Relaxed structures from a DFT study of the recoil ejection of Mo from the surface of bare Mo(211)

They can include metastable forms, forms that only their symmetry keeps from distorting, and reference structures, such as a clean host or a free molecule. Many lattices were held, and may come from another functional. Learned potentials proposed many of the starting structures, and made any amorphous part.

A slab (64 Mo atoms), relaxed in r2SCAN with the first 24 atoms held:
64
Lattice="10.8912 0 0 0 8.8926 0 0 0 23" pbc="T T F"
Mo 1.815 2.223 2
Mo 4.538 2.223 2
Mo 7.261 2.223 2
Mo 9.984 2.223 2
Mo 1.815 6.67 2
Mo 4.538 6.67 2
Mo 7.261 6.67 2
Mo 9.984 6.67 2
Mo 0.908 0 3.284
Mo 3.63 0 3.284
Mo 6.353 0 3.284
Mo 9.076 0 3.284
Mo 0.908 4.446 3.284
Mo 3.63 4.446 3.284
Mo 6.353 4.446 3.284
Mo 9.076 4.446 3.284
Mo 0 2.223 4.567
Mo 2.723 2.223 4.567
Mo 5.446 2.223 4.567
Mo 8.168 2.223 4.567
Mo 0 6.67 4.567
Mo 2.723 6.67 4.567
Mo 5.446 6.67 4.567
Mo 8.168 6.67 4.567
Mo 1.847 0 5.792
Mo 4.571 0 5.792
Mo 7.293 0 5.792
Mo 10.017 0 5.792
Mo 1.847 4.446 5.792
Mo 4.571 4.446 5.792
Mo 7.293 4.446 5.792
Mo 10.017 4.446 5.792
Mo 0.942 2.223 7.167
Mo 3.665 2.223 7.167
Mo 6.387 2.223 7.167
Mo 9.11 2.223 7.167
Mo 0.942 6.67 7.167
Mo 3.665 6.67 7.167
Mo 6.387 6.67 7.167
Mo 9.11 6.67 7.167
Mo 0.081 0 8.417
Mo 2.803 0 8.414
Mo 5.527 0 8.417
Mo 8.249 0 8.414
Mo 0.081 4.446 8.417
Mo 2.803 4.446 8.414
Mo 5.527 4.446 8.417
Mo 8.249 4.447 8.414
Mo 1.791 2.223 9.717
Mo 4.511 2.223 9.718
Mo 7.237 2.223 9.717
Mo 9.956 2.223 9.717
Mo 1.791 6.67 9.717
Mo 4.511 6.67 9.717
Mo 7.237 6.67 9.717
Mo 9.956 6.67 9.718
Mo 0.879 0 10.772
Mo 3.601 0 10.77
Mo 6.324 0 10.772
Mo 9.047 0 10.77
Mo 0.879 4.447 10.772
Mo 3.601 4.447 10.77
Mo 6.324 4.447 10.772
Mo 9.047 4.447 10.77
